Relaxed point defects in SnHf3O8 (P1)

Each is one defect in a periodic cell, named by the atoms that it adds and removes. Nearby atoms may have rearranged, and its site needn't be the most stable one. Unless it was free, the lattice is the bulk crystal's, which may come from another functional.

Sn in place of one O atom (Hf21O55Sn8, charge +5, atomic moments summing to 0.8 μB), loosely relaxed in r2SCAN:
84
Lattice="5.9583 -5.1456 -5.2393 10.1954 4.9527 0.1255 3.6232 -0.1003 10.7598" pbc="T T T"
Hf 10.015 -2.225 -4.026
Sn 12.136 0.064 -3.49
O 8.588 -1.186 -3.162
O 13.646 -1.191 -3.052
O 5.185 -3.911 -2.81
O 5.892 -1.493 -2.551
O 10.945 -1.517 -2.296
O 7.689 -4.186 -1.936
O 12.772 0.86 -1.694
Hf 9.362 -0.303 -1.362
Hf 14.383 -0.344 -1.199
Hf 6.548 -2.81 -0.981
Hf 11.53 2.222 -0.933
Hf 11.684 -2.81 -0.761
O 3.014 -1.431 -0.595
O 8.091 -1.614 -0.502
O 4.686 1.338 -0.39
O 9.939 -3.746 -0.279
O 13.186 -1.604 -0.245
O 9.881 1.308 -0.204
O 15.024 1.27 -0.104
O 5.345 -1.185 0.199
O 10.478 -1.245 0.353
Sn 2.931 0.349 0.406
O 10.357 3.806 0.384
O 15.608 -1.305 0.487
O 7.276 -3.665 0.782
O 7.061 1.509 0.785
O 12.348 1.421 0.888
Hf 8.934 -2.491 1.24
Hf 8.788 2.527 1.242
Hf 14.097 2.365 1.341
Sn 6.115 -0.024 1.714
Sn 11.27 -0.025 1.82
Sn 16.482 -0.164 1.931
O 2.56 -1.045 1.973
Sn 10.846 4.906 2.011
O 7.7 -1.147 2.148
O 4.248 1.012 2.077
O 12.764 -1.329 2.392
O 9.639 1.096 2.51
O 9.812 -3.94 2.56
O 14.836 0.952 2.631
O 4.906 -1.426 2.906
O 10.003 -1.408 2.939
O 15.216 -1.59 3.114
O 9.925 3.554 3.131
O 6.726 0.897 3.475
O 12.023 0.783 3.594
O 17.247 0.762 3.652
Hf 3.418 -0.229 3.893
Hf 8.492 -0.214 3.919
Hf 13.704 -0.368 4.045
Hf 18.874 -0.43 4.127
Hf 10.858 -2.669 4.194
Hf 5.778 -2.808 4.303
Hf 10.807 2.173 4.423
O 7.384 -1.64 4.806
O 12.389 3.414 4.85
O 12.499 -1.798 5.057
O 9.065 1.352 5.115
O 9.496 -3.795 5.234
O 14.288 1.255 5.182
O 4.606 -1.178 5.616
O 9.801 -1.225 5.576
O 14.977 -1.231 5.746
O 16.773 1.337 6.237
O 6.432 1.44 6.242
O 11.603 1.403 6.199
Hf 8.273 -2.524 6.495
Hf 13.32 2.496 6.629
Hf 8.167 2.598 6.643
Sn 10.658 -0.107 7.079
Sn 5.385 -0.033 7.137
O 7.063 -1.159 7.461
O 12.135 3.849 7.582
O 9.008 1.026 7.805
O 14.08 1 7.947
O 14.469 3.551 8.463
O 11.297 0.729 8.907
Hf 8.107 -0.391 8.988
O 6.142 0.817 9.064
Hf 10.14 2.174 9.657
O 11.675 3.341 10.195

Sn in place of one O atom (Hf21O55Sn8, charge -1, atomic moments summing to 0.8 μB), loosely relaxed in r2SCAN:
84
Lattice="5.9583 -5.1456 -5.2393 10.1954 4.9527 0.1255 3.6232 -0.1003 10.7598" pbc="T T T"
Hf 10.106 -2.415 -4.107
Sn 7.561 -3.074 -3.683
Sn 12.114 0.022 -3.507
O 13.685 -1.197 -3.159
O 4.967 -3.776 -2.6
O 10.964 -1.489 -2.359
O 5.732 -1.225 -2.32
O 12.697 0.692 -1.644
O 7.621 -4.464 -1.492
Hf 9.359 -0.329 -1.44
Hf 4.166 -0.232 -1.425
Hf 14.479 -0.352 -1.304
Hf 6.456 -2.852 -1.055
Hf 11.522 2.167 -0.978
Hf 11.669 -2.888 -0.916
O 8.128 -1.693 -0.634
O 2.925 -1.574 -0.544
O 13.239 -1.721 -0.435
O 4.778 1.401 -0.318
O 9.978 -3.789 -0.203
O 9.859 1.195 -0.217
O 15.041 1.132 0.019
O 10.303 3.596 0.2
O 10.512 -1.294 0.311
O 5.315 -1.205 0.284
O 15.657 -1.34 0.416
O 7.08 1.474 0.772
O 7.213 -3.519 0.896
O 12.28 1.418 0.883
Hf 8.964 -2.52 1.2
Hf 8.797 2.48 1.184
Hf 14.076 2.438 1.314
Sn 11.245 4.556 1.727
Sn 11.266 -0.055 1.794
Sn 6.144 -0.038 1.773
Sn 16.41 -0.092 1.878
O 7.818 -1.096 2.095
O 12.901 -1.183 2.199
O 4.567 1.13 2.44
O 12.857 3.58 2.41
O 9.759 -3.992 2.499
O 9.652 1.057 2.479
O 14.801 1.015 2.664
O 10.108 -1.46 2.969
O 15.251 -1.532 3.045
O 5.063 -1.426 2.962
O 9.994 3.519 2.993
O 6.922 0.881 3.499
O 11.995 0.751 3.618
O 17.156 0.706 3.681
Hf 3.427 -0.272 3.936
Hf 8.579 -0.275 3.945
Hf 13.724 -0.343 4.02
Hf 18.841 -0.449 4.086
Hf 10.905 -2.812 4.259
Hf 5.792 -2.816 4.35
Hf 10.846 2.197 4.411
O 12.594 -1.785 4.825
O 7.373 -1.631 4.81
O 12.447 3.316 4.949
O 9.227 -3.779 5.062
O 9.124 1.348 5.092
O 14.272 1.253 5.229
O 4.613 -1.192 5.623
O 9.725 -1.118 5.622
O 15.012 -1.21 5.666
O 6.437 1.456 6.165
O 16.736 1.372 6.313
O 11.528 1.456 6.26
Hf 8.314 -2.53 6.638
Hf 8.163 2.596 6.554
Hf 13.296 2.503 6.667
Sn 5.416 -0.016 7.105
Sn 10.532 -0.029 7.177
O 12.368 -0.983 7.387
O 7.049 -1.139 7.51
O 12.092 3.911 7.527
O 8.932 1.14 7.866
O 14.113 1.041 7.971
O 14.44 3.534 8.396
O 6.112 0.826 8.913
O 11.309 0.768 8.93
Hf 10.07 2.187 9.609
O 11.635 3.318 10.147

Sn in place of one O atom (Hf21O55Sn8, charge -3, atomic moments summing to 0.8 μB), loosely relaxed in r2SCAN:
84
Lattice="5.9583 -5.1456 -5.2393 10.1954 4.9527 0.1255 3.6232 -0.1003 10.7598" pbc="T T T"
Hf 10.188 -2.408 -4.04
Sn 7.595 -2.862 -3.655
Sn 12.135 0.022 -3.491
O 13.708 -1.205 -3.172
O 5.047 -3.947 -2.729
O 11.109 -1.497 -2.324
O 5.412 -1.487 -2.179
O 7.698 0.858 -1.782
O 12.751 0.713 -1.632
O 7.599 -4.449 -1.493
Hf 9.378 -0.304 -1.461
Hf 14.507 -0.366 -1.308
Hf 6.426 -2.838 -1.028
Hf 11.541 2.191 -0.968
Hf 11.689 -2.893 -0.89
O 8.131 -1.68 -0.655
O 2.914 -1.58 -0.526
O 13.292 -1.767 -0.446
O 9.974 -3.788 -0.175
O 9.897 1.204 -0.203
O 4.792 1.342 -0.196
O 15.013 1.141 -0.001
O 10.318 3.612 0.224
O 10.532 -1.276 0.252
O 5.319 -1.206 0.343
O 15.675 -1.347 0.413
O 7.099 1.476 0.811
O 7.201 -3.5 0.918
O 12.28 1.437 0.909
Hf 8.974 -2.504 1.163
Hf 8.836 2.486 1.188
Hf 14.059 2.473 1.333
Sn 0.988 -0.228 1.61
Sn 11.288 -0.056 1.771
Sn 6.13 -0.024 1.791
Sn 16.405 -0.083 1.888
O 7.804 -1.104 2.073
O 2.672 -1.241 2.205
O 12.969 -1.132 2.154
O 9.713 -3.968 2.515
O 9.652 1.044 2.486
O 4.578 1.151 2.522
O 14.783 1.025 2.666
O 10.16 -1.488 2.791
O 15.304 -1.523 3.036
O 5.034 -1.428 2.969
O 10.031 3.498 2.987
O 6.91 0.859 3.531
O 11.984 0.725 3.639
O 17.128 0.694 3.703
Hf 8.585 -0.325 3.884
Hf 3.41 -0.245 3.912
Hf 13.725 -0.38 4.029
Hf 18.82 -0.478 4.097
Hf 10.79 -2.812 4.228
Hf 5.763 -2.818 4.355
Hf 10.848 2.187 4.425
O 12.574 -1.827 4.753
O 7.251 -1.591 4.796
O 12.481 3.299 4.87
O 9.196 -3.89 5.112
O 9.15 1.262 5.145
O 9.597 -1.419 5.221
O 14.259 1.225 5.251
O 4.585 -1.167 5.621
O 15.052 -1.227 5.647
O 6.409 1.506 6.225
O 16.722 1.388 6.328
O 11.559 1.6 6.295
Hf 8.298 -2.501 6.633
Hf 8.19 2.566 6.592
Hf 13.311 2.524 6.658
Sn 5.376 0.006 7.114
Sn 10.577 -0.049 7.078
O 12.699 -0.882 7.353
O 7 -1.101 7.463
O 12.129 3.977 7.477
O 14.187 1.102 8.005
O 8.771 1.207 8.053
O 14.426 3.552 8.413
O 6.008 0.763 8.971
Hf 7.742 -0.305 9.346
Hf 10.04 2.133 9.625
O 11.645 3.272 10.124

Sn in place of one Hf atom (Hf20O56Sn8, charge -2), loosely relaxed in r2SCAN:
84
Lattice="5.9583 -5.1456 -5.2393 10.1954 4.9527 0.1255 3.6232 -0.1003 10.7598" pbc="T T T"
O 7.788 -3.655 -4.595
Sn 9.615 -2.564 -4.077
Sn 12.025 -0.097 -3.523
O 13.685 -1.201 -3.127
O 8.429 -1.059 -3.092
O 5.355 -3.952 -2.88
O 5.724 -1.44 -2.375
O 10.994 -1.332 -2.116
O 7.747 -4.218 -1.799
O 12.826 0.826 -1.778
Hf 4.223 -0.269 -1.482
Hf 9.326 -0.286 -1.389
Hf 14.465 -0.367 -1.322
Hf 6.539 -2.808 -1.004
Hf 11.608 2.201 -0.978
Hf 11.643 -2.913 -0.948
O 2.989 -1.578 -0.567
O 13.267 -1.723 -0.451
O 8.101 -1.616 -0.468
O 4.944 1.196 -0.359
O 15.042 1.228 -0.155
O 9.925 1.31 -0.229
O 9.934 -3.776 -0.126
O 5.387 -1.262 0.323
O 10.43 3.83 0.324
O 10.468 -1.272 0.412
O 15.639 -1.325 0.39
O 7.26 -3.633 0.833
O 7.229 1.47 0.806
O 12.328 1.395 0.868
Hf 8.92 2.561 1.224
Hf 8.979 -2.511 1.282
Hf 14.062 2.489 1.327
Sn 1.014 0.035 1.709
Sn 11.298 -0.067 1.831
Sn 6.176 0.02 1.753
Sn 16.426 -0.157 1.881
O 2.67 -1.069 2.087
O 7.751 -1.166 2.183
O 12.921 -1.218 2.19
O 9.705 1.073 2.511
O 9.776 -4.014 2.567
O 14.805 0.95 2.565
O 4.712 1.009 2.747
O 15.258 -1.624 3.004
O 4.972 -1.52 2.962
O 10.093 -1.494 3.028
O 10.061 3.586 2.995
O 7.046 0.927 3.493
O 17.153 0.685 3.648
O 12.067 0.81 3.561
Hf 3.488 -0.243 3.912
Hf 13.743 -0.4 4.013
Hf 8.582 -0.313 3.969
Hf 18.851 -0.461 4.106
Hf 5.769 -2.86 4.332
Hf 10.875 -2.92 4.372
Hf 10.852 2.187 4.364
O 12.416 -1.674 4.792
O 7.315 -1.631 4.834
O 12.402 3.379 4.886
O 9.098 -3.762 5.074
O 9.178 1.293 5.115
O 14.223 1.278 5.15
O 15.051 -1.186 5.55
O 4.595 -1.193 5.628
O 9.697 -1.269 5.705
O 6.437 1.433 6.127
O 11.561 1.398 6.202
O 16.672 1.31 6.3
Hf 8.162 2.555 6.537
Hf 8.213 -2.561 6.586
Hf 13.285 2.474 6.634
Sn 5.411 -0.016 7.101
Sn 10.504 -0.042 7.171
O 6.998 -1.207 7.489
O 12.099 3.859 7.54
O 8.869 1.021 7.793
O 14.066 1.001 7.906
O 14.444 3.513 8.426
O 6.178 0.834 8.845
O 11.311 0.881 8.909
Hf 10.074 2.221 9.724
O 11.719 3.338 10.224

Sn in place of one Hf atom (Hf20O56Sn8, charge -1, atomic moments summing to 0.9 μB), loosely relaxed in r2SCAN:
84
Lattice="5.9583 -5.1456 -5.2393 10.1954 4.9527 0.1255 3.6232 -0.1003 10.7598" pbc="T T T"
O 7.892 -3.649 -4.571
Sn 9.657 -2.563 -4.133
Sn 12.034 -0.079 -3.512
O 13.681 -1.208 -3.118
O 8.507 -1.107 -3.14
O 5.364 -3.947 -2.881
O 5.738 -1.43 -2.386
O 10.977 -1.368 -2.171
O 7.742 -4.223 -1.803
O 12.825 0.822 -1.77
Hf 9.347 -0.3 -1.382
Hf 14.472 -0.368 -1.318
Hf 11.651 -2.892 -0.95
Hf 6.538 -2.812 -1.014
Hf 11.601 2.204 -0.978
O 2.985 -1.572 -0.579
O 8.109 -1.629 -0.486
O 13.264 -1.717 -0.44
O 4.827 1.298 -0.324
O 9.958 -3.78 -0.163
O 15.043 1.233 -0.154
O 9.917 1.308 -0.228
O 5.374 -1.221 0.293
O 10.419 3.826 0.322
O 10.475 -1.264 0.393
O 15.635 -1.328 0.412
O 7.263 -3.632 0.827
O 7.209 1.46 0.798
O 12.327 1.398 0.87
Hf 8.912 2.561 1.223
Hf 8.977 -2.515 1.267
Hf 14.054 2.497 1.309
Sn 1.018 0.043 1.694
Sn 11.295 -0.062 1.831
Sn 6.165 0.011 1.757
Sn 16.427 -0.146 1.894
O 2.661 -1.08 2.083
O 7.762 -1.165 2.174
O 12.918 -1.217 2.21
O 9.689 1.074 2.516
O 9.766 -4.012 2.558
O 14.812 0.982 2.578
O 4.625 1.1 2.581
O 4.989 -1.464 2.959
O 10.109 -1.493 3.029
O 10.062 3.588 3
O 15.26 -1.593 3.059
O 6.969 0.879 3.509
O 12.054 0.796 3.576
O 17.166 0.699 3.655
Hf 3.473 -0.24 3.892
Hf 13.733 -0.392 4.021
Hf 8.585 -0.315 3.965
Hf 18.851 -0.465 4.107
Hf 5.772 -2.847 4.326
Hf 10.872 -2.92 4.367
Hf 10.844 2.189 4.373
O 12.447 -1.707 4.838
O 7.337 -1.645 4.835
O 12.413 3.377 4.88
O 9.155 -3.786 5.105
O 9.162 1.29 5.118
O 14.25 1.252 5.164
O 4.601 -1.198 5.622
O 9.715 -1.279 5.698
O 14.942 -1.282 5.673
O 6.439 1.444 6.135
O 11.567 1.391 6.21
O 16.683 1.306 6.293
Hf 8.217 -2.556 6.591
Hf 13.29 2.48 6.637
Hf 8.159 2.553 6.555
Sn 5.409 -0.014 7.094
Sn 10.535 -0.074 7.17
O 7.011 -1.193 7.494
O 12.093 3.853 7.543
O 8.91 1.039 7.834
O 14.066 1.006 7.921
O 14.441 3.517 8.423
O 6.169 0.834 8.842
O 11.298 0.808 8.925
Hf 7.841 -0.353 9.282
Hf 10.076 2.189 9.717
O 11.683 3.342 10.218

One O vacancy (Hf42O111Sn14, charge +2), relaxed in r2SCAN:
167
Lattice="3.6937 -5.1918 10.7864 6.0287 -10.2372 -5.2126 10.9502 4.968 -5.2164" pbc="T T T"
O 14.478 -6.307 -8.417
O 16.318 -4.065 -8.023
O 11.676 -6.568 -7.617
O 16.811 -6.633 -7.522
O 13.596 -4.288 -7.062
Hf 15.256 -5.443 -6.593
Hf 12.496 -7.985 -6.276
Hf 12.411 -2.859 -6.283
Hf 12.335 2.191 -6.307
O 14.015 -1.686 -5.793
O 8.952 -6.845 -5.728
O 14.052 -6.803 -5.742
O 10.725 -3.78 -5.554
O 10.642 1.281 -5.559
O 10.775 -8.837 -5.484
O 15.872 -3.835 -5.454
O 11.255 -1.263 -4.991
O 11.133 3.744 -5.012
O 16.424 -6.411 -4.884
O 11.379 -6.281 -4.947
O 8.029 -3.634 -4.535
O 13.068 1.421 -4.461
O 13.206 -8.768 -4.41
O 13.17 -3.647 -4.449
Hf 9.736 -2.515 -4.093
Hf 9.603 2.515 -4.117
Hf 14.94 -7.678 -3.975
Hf 10.046 -7.472 -4.003
Hf 14.885 -2.548 -4.018
Sn 7.011 -5.09 -3.58
Sn 6.904 -0.014 -3.582
Sn 6.871 -10.254 -3.524
Sn 12.181 -5.075 -3.46
Sn 12.045 -0.059 -3.513
Sn 17.235 -5.196 -3.439
O 8.611 -6.32 -3.165
O 8.533 -1.157 -3.182
O 13.76 -6.282 -3.08
O 13.672 -1.196 -3.109
O 5.397 -3.945 -2.884
O 10.615 -9.061 -2.787
O 10.516 -4.015 -2.805
O 10.433 1.08 -2.812
O 15.759 -9.159 -2.668
O 15.646 -4.056 -2.723
O 5.828 -6.51 -2.401
O 5.749 -1.425 -2.39
O 11.008 -6.547 -2.294
O 10.887 -1.487 -2.31
O 16.103 -6.638 -2.204
O 7.843 -9.157 -2.048
O 2.613 -4.165 -1.881
O 7.758 -4.243 -1.822
O 12.795 0.805 -1.755
O 7.672 0.855 -1.837
O 12.96 -9.385 -1.703
O 12.899 -4.264 -1.703
O 18.157 -9.436 -1.6
Hf 4.217 -0.234 -1.456
Hf 9.457 -10.432 -1.403
Hf 9.426 -5.385 -1.354
Hf 4.29 -5.309 -1.442
Hf 9.348 -0.316 -1.382
Hf 14.578 -5.456 -1.278
Hf 14.626 -10.561 -1.241
Hf 6.593 -7.888 -1.012
Hf 6.543 -2.828 -1.029
Hf 11.569 2.186 -0.961
Hf 16.884 -8.052 -0.852
Hf 11.766 -7.976 -0.908
Hf 11.67 -2.868 -0.921
O 2.981 -1.591 -0.619
O 8.228 -11.774 -0.527
O 8.18 -6.718 -0.492
O 8.117 -1.643 -0.504
O 13.347 -6.797 -0.406
O 13.251 -1.69 -0.418
O 4.839 -3.699 -0.282
O 10.041 -8.859 -0.218
O 9.977 -3.785 -0.199
O 9.884 1.299 -0.216
O 15.212 -8.953 -0.083
O 15.121 -3.851 -0.11
O 5.448 -6.27 0.284
O 5.359 -1.178 0.266
O 10.618 -11.417 0.368
O 10.57 -6.35 0.369
O 10.507 -1.26 0.367
O 15.737 -6.428 0.45
O 7.368 -8.77 0.761
O 7.268 -3.63 0.813
O 12.482 -8.783 0.918
O 12.394 -3.681 0.919
O 12.321 1.407 0.869
O 17.662 -8.885 0.993
Hf 3.837 -2.444 1.151
Hf 9.102 -12.674 1.257
Hf 9.047 -7.603 1.258
Hf 14.121 -2.593 1.328
Hf 8.987 -2.526 1.255
Hf 14.21 -7.677 1.355
Sn 11.433 -10.232 1.837
Sn 6.231 -5.075 1.782
Sn 6.176 -0.013 1.751
Sn 11.367 -5.162 1.859
Sn 16.499 -5.218 1.929
O 2.628 -0.955 1.95
Sn 11.323 -0.073 1.85
Sn 16.568 -10.321 1.952
O 7.899 -11.319 2.178
O 7.833 -6.263 2.181
O 12.987 -6.323 2.249
O 7.779 -1.173 2.177
O 12.98 -11.47 2.345
O 18.128 -6.382 2.32
O 12.952 -1.206 2.259
O 9.825 -9.098 2.543
O 4.62 -3.927 2.461
O 14.929 -9.209 2.644
O 14.897 -4.078 2.634
O 9.754 -4.015 2.551
O 4.938 -1.405 2.931
O 10.224 -11.635 3.003
O 10.196 -6.586 3.047
O 5.064 -6.503 2.976
O 10.14 -1.49 3.038
O 15.338 -6.668 3.112
O 15.272 -1.55 3.129
O 7.05 -9.308 3.54
O 6.975 -4.228 3.544
O 12.16 -9.445 3.646
O 12.111 -4.321 3.62
Hf 3.525 -5.326 3.905
Hf 8.704 -10.454 3.973
Hf 8.651 -5.41 3.979
Hf 13.846 -10.575 4.084
Hf 13.786 -5.494 4.052
Hf 13.75 -0.417 4.061
Hf 11.033 -12.956 4.276
Hf 5.843 -7.901 4.35
Hf 5.76 -2.813 4.321
Hf 10.972 -7.991 4.415
Hf 10.885 -2.919 4.388
O 7.581 -11.892 4.861
O 12.564 -6.832 4.93
O 7.429 -6.741 4.865
O 12.483 -1.738 4.893
O 7.341 -1.637 4.857
O 9.191 -3.801 5.145
O 4.071 -3.71 5.062
O 9.284 -8.888 5.157
O 9.805 -14.105 5.428
O 9.925 -11.474 5.701
O 9.81 -6.378 5.715
O 4.677 -6.282 5.659
O 9.728 -1.286 5.705
O 6.587 -8.735 6.188
O 11.605 -3.74 6.234
O 6.477 -3.628 6.185
Hf 8.295 -7.63 6.623
Hf 8.216 -2.548 6.604
Hf 8.372 -12.688 6.664
Sn 5.474 -5.1 7.147
O 7.105 -6.237 7.527
O 8.998 -4.042 7.903
O 3.873 -3.904 7.85
O 6.215 -4.246 8.965
